Relaxed surfaces of MnN (P63/mmc)

Miller indices refer to the conventional cell with roughly a = 2.9 Å, c = 10.0 Å. A slab's termination, or an adsorbate's site, needn't be the most stable one. Unless it was free, the lattice is the bulk crystal's, which may come from another functional.

A (10-10) slab (16 Mn and 16 N atoms), relaxed in RPBE:
32
Lattice="2.954 0 0 0 9.8795 0 0 0 25.2474" pbc="T T F"
N 1.477 7.409 7.457
Mn 0 6.219 8.125
Mn 0 8.601 8.125
N 1.477 4.97 8.865
N 1.477 9.849 8.865
Mn 0 1.129 9.688
Mn 0 3.811 9.688
N 0 7.409 9.799
N 1.477 2.47 10.376
Mn 1.477 6.125 10.56
Mn 1.477 8.694 10.56
N 0 4.963 11.406
N 0 9.856 11.406
Mn 1.477 1.191 12.176
Mn 1.477 3.749 12.175
N 1.477 7.409 12.246
N 0 2.47 13.002
Mn 0 6.13 13.072
Mn 0 8.689 13.072
N 1.477 0.024 13.841
N 1.477 4.916 13.841
Mn 0 1.186 14.688
Mn 0 3.754 14.687
N 0 7.409 14.871
N 1.477 2.47 15.448
Mn 1.477 6.069 15.56
Mn 1.477 8.751 15.56
N 0 0.03 16.382
N 0 4.909 16.383
Mn 1.477 1.279 17.122
Mn 1.477 3.661 17.123
N 0 2.469 17.79

A (10-10) slab with H added as an adsorbate (1 H, 32 Mn and 32 N atoms), relaxed in RPBE with the first 42 atoms held:
65
Lattice="5.9079 0 0 0 9.8795 0 0 0 25.2474" pbc="T T F"
N 1.477 7.409 6.207
N 4.431 7.409 6.207
Mn 0 6.219 6.875
Mn 2.954 6.219 6.875
Mn 0 8.601 6.875
Mn 2.954 8.601 6.875
N 1.477 4.97 7.615
N 4.431 4.97 7.615
N 1.477 9.849 7.615
N 4.431 9.849 7.615
Mn 0 1.129 8.438
Mn 2.954 1.129 8.438
Mn 0 3.811 8.438
Mn 2.954 3.811 8.438
N 0 7.409 8.549
N 2.954 7.409 8.549
N 1.477 2.47 9.126
N 4.431 2.47 9.126
Mn 1.477 6.125 9.31
Mn 4.431 6.125 9.31
Mn 1.477 8.694 9.31
Mn 4.431 8.694 9.31
N 0 4.963 10.156
N 2.954 4.963 10.156
N 0 9.856 10.156
N 2.954 9.856 10.156
Mn 1.477 1.191 10.926
Mn 4.431 1.191 10.926
Mn 1.477 3.749 10.925
Mn 4.431 3.749 10.925
N 1.477 7.409 10.996
N 4.431 7.409 10.996
N 0 2.47 11.752
N 2.954 2.47 11.752
Mn 0 6.13 11.822
Mn 2.954 6.13 11.822
Mn 0 8.689 11.822
Mn 2.954 8.689 11.822
N 1.477 0.024 12.591
N 4.431 0.024 12.591
N 1.477 4.916 12.591
N 4.431 4.916 12.591
Mn 0 1.189 13.447
Mn 2.954 1.182 13.44
Mn 0 3.751 13.447
Mn 2.954 3.757 13.439
N 0 7.409 13.623
N 2.954 7.409 13.61
N 1.462 2.47 14.21
N 4.446 2.47 14.21
Mn 1.468 6.074 14.295
Mn 4.44 6.074 14.295
Mn 1.468 8.745 14.295
Mn 4.44 8.745 14.295
N 0 0.033 15.139
N 2.954 0.019 15.14
N 0 4.907 15.139
N 2.954 4.92 15.14
Mn 1.523 1.243 15.866
Mn 4.385 1.243 15.866
Mn 1.523 3.697 15.867
Mn 4.385 3.697 15.867
N 2.954 2.469 16.564
N 0 2.469 16.703
H 0 2.469 17.73

A (10-10) slab with OH added as an adsorbate (1 H, 32 Mn, 32 N and 1 O atoms), relaxed in RPBE with the first 42 atoms held:
66
Lattice="5.9079 0 0 0 9.8795 0 0 0 25.2474" pbc="T T F"
N 1.477 7.409 6.207
N 4.431 7.409 6.207
Mn 0 6.219 6.875
Mn 2.954 6.219 6.875
Mn 0 8.601 6.875
Mn 2.954 8.601 6.875
N 1.477 4.97 7.615
N 4.431 4.97 7.615
N 1.477 9.849 7.615
N 4.431 9.849 7.615
Mn 0 1.129 8.438
Mn 2.954 1.129 8.438
Mn 0 3.811 8.438
Mn 2.954 3.811 8.438
N 0 7.409 8.549
N 2.954 7.409 8.549
N 1.477 2.47 9.126
N 4.431 2.47 9.126
Mn 1.477 6.125 9.31
Mn 4.431 6.125 9.31
Mn 1.477 8.694 9.31
Mn 4.431 8.694 9.31
N 0 4.963 10.156
N 2.954 4.963 10.156
N 0 9.856 10.156
N 2.954 9.856 10.156
Mn 1.477 1.191 10.926
Mn 4.431 1.191 10.926
Mn 1.477 3.749 10.925
Mn 4.431 3.749 10.925
N 1.477 7.409 10.996
N 4.431 7.409 10.996
N 0 2.47 11.752
N 2.954 2.47 11.752
Mn 0 6.13 11.822
Mn 2.954 6.13 11.822
Mn 0 8.689 11.822
Mn 2.954 8.689 11.822
N 1.477 0.024 12.591
N 4.431 0.024 12.591
N 1.477 4.916 12.591
N 4.431 4.916 12.591
Mn 2.954 1.185 13.442
Mn 5.906 1.191 13.432
Mn 5.906 3.749 13.432
Mn 2.954 3.755 13.442
N 3.001 7.409 13.528
N 5.867 7.409 13.539
N 1.476 2.47 14.198
N 4.429 2.47 14.193
Mn 4.434 6.072 14.262
Mn 4.434 8.747 14.262
Mn 1.472 6.078 14.391
Mn 1.472 8.742 14.391
N 2.962 0.042 15.115
N 5.893 0.062 15.097
N 2.962 4.897 15.115
N 5.893 4.878 15.097
Mn 1.474 1.288 15.864
Mn 4.429 1.282 15.85
Mn 1.474 3.653 15.865
Mn 4.429 3.658 15.851
O 1.413 7.41 15.911
H 2.23 7.41 16.438
N 0.006 2.469 16.536
N 2.943 2.469 16.534

A (10-10) slab with OH added as an adsorbate (1 H, 32 Mn, 32 N and 1 O atoms), relaxed in RPBE with the first 42 atoms held:
66
Lattice="5.9079 0 0 0 9.8795 0 0 0 25.2474" pbc="T T F"
N 1.477 7.409 6.207
N 4.431 7.409 6.207
Mn 0 6.219 6.875
Mn 2.954 6.219 6.875
Mn 0 8.601 6.875
Mn 2.954 8.601 6.875
N 1.477 4.97 7.615
N 4.431 4.97 7.615
N 1.477 9.849 7.615
N 4.431 9.849 7.615
Mn 0 1.129 8.438
Mn 2.954 1.129 8.438
Mn 0 3.811 8.438
Mn 2.954 3.811 8.438
N 0 7.409 8.549
N 2.954 7.409 8.549
N 1.477 2.47 9.126
N 4.431 2.47 9.126
Mn 1.477 6.125 9.31
Mn 4.431 6.125 9.31
Mn 1.477 8.694 9.31
Mn 4.431 8.694 9.31
N 0 4.963 10.156
N 2.954 4.963 10.156
N 0 9.856 10.156
N 2.954 9.856 10.156
Mn 1.477 1.191 10.926
Mn 4.431 1.191 10.926
Mn 1.477 3.749 10.925
Mn 4.431 3.749 10.925
N 1.477 7.409 10.996
N 4.431 7.409 10.996
N 0 2.47 11.752
N 2.954 2.47 11.752
Mn 0 6.13 11.822
Mn 2.954 6.13 11.822
Mn 0 8.689 11.822
Mn 2.954 8.689 11.822
N 1.477 0.024 12.591
N 4.431 0.024 12.591
N 1.477 4.916 12.591
N 4.431 4.916 12.591
Mn 2.961 3.756 13.433
Mn 5.898 3.753 13.431
Mn 0.009 1.184 13.453
Mn 2.948 1.186 13.45
N 2.956 7.403 13.627
N 5.904 7.402 13.627
N 1.476 2.51 14.226
N 4.432 2.477 14.207
Mn 1.473 6.05 14.307
Mn 4.428 6.065 14.312
Mn 4.433 8.748 14.301
Mn 1.48 8.753 14.312
N 0.006 0.033 15.118
N 2.954 0.036 15.118
N 2.958 4.888 15.099
N 5.895 4.884 15.096
Mn 1.489 1.365 15.811
Mn 4.443 1.269 15.861
Mn 4.413 3.662 15.858
Mn 1.455 3.771 16.093
N 0.012 2.433 16.545
N 2.952 2.427 16.54
O 1.465 4.773 17.637
H 1.329 4.207 18.415

A (10-10) slab (32 Mn and 32 N atoms), relaxed in RPBE with the first 42 atoms held:
64
Lattice="5.9079 0 0 0 9.8795 0 0 0 25.2474" pbc="T T F"
N 1.477 7.409 6.207
N 4.431 7.409 6.207
Mn 0 6.219 6.875
Mn 2.954 6.219 6.875
Mn 0 8.601 6.875
Mn 2.954 8.601 6.875
N 1.477 4.97 7.615
N 4.431 4.97 7.615
N 1.477 9.849 7.615
N 4.431 9.849 7.615
Mn 0 1.129 8.438
Mn 2.954 1.129 8.438
Mn 0 3.811 8.438
Mn 2.954 3.811 8.438
N 0 7.409 8.549
N 2.954 7.409 8.549
N 1.477 2.47 9.126
N 4.431 2.47 9.126
Mn 1.477 6.125 9.31
Mn 4.431 6.125 9.31
Mn 1.477 8.694 9.31
Mn 4.431 8.694 9.31
N 0 4.963 10.156
N 2.954 4.963 10.156
N 0 9.856 10.156
N 2.954 9.856 10.156
Mn 1.477 1.191 10.926
Mn 4.431 1.191 10.926
Mn 1.477 3.749 10.925
Mn 4.431 3.749 10.925
N 1.477 7.409 10.996
N 4.431 7.409 10.996
N 0 2.47 11.752
N 2.954 2.47 11.752
Mn 0 6.13 11.822
Mn 2.954 6.13 11.822
Mn 0 8.689 11.822
Mn 2.954 8.689 11.822
N 1.477 0.024 12.591
N 4.431 0.024 12.591
N 1.477 4.916 12.591
N 4.431 4.916 12.591
Mn 0 1.185 13.437
Mn 2.954 1.185 13.438
Mn 0 3.754 13.437
Mn 2.954 3.754 13.437
N 0 7.409 13.619
N 2.954 7.409 13.618
N 1.477 2.47 14.2
N 4.431 2.47 14.2
Mn 1.477 6.068 14.309
Mn 4.431 6.068 14.309
Mn 1.477 8.751 14.309
Mn 4.431 8.751 14.309
N 0 0.03 15.132
N 2.954 0.029 15.133
N 0 4.91 15.133
N 2.954 4.91 15.133
Mn 1.477 1.279 15.871
Mn 4.431 1.279 15.872
Mn 1.477 3.661 15.872
Mn 4.431 3.661 15.872
N 0 2.469 16.539
N 2.954 2.469 16.539
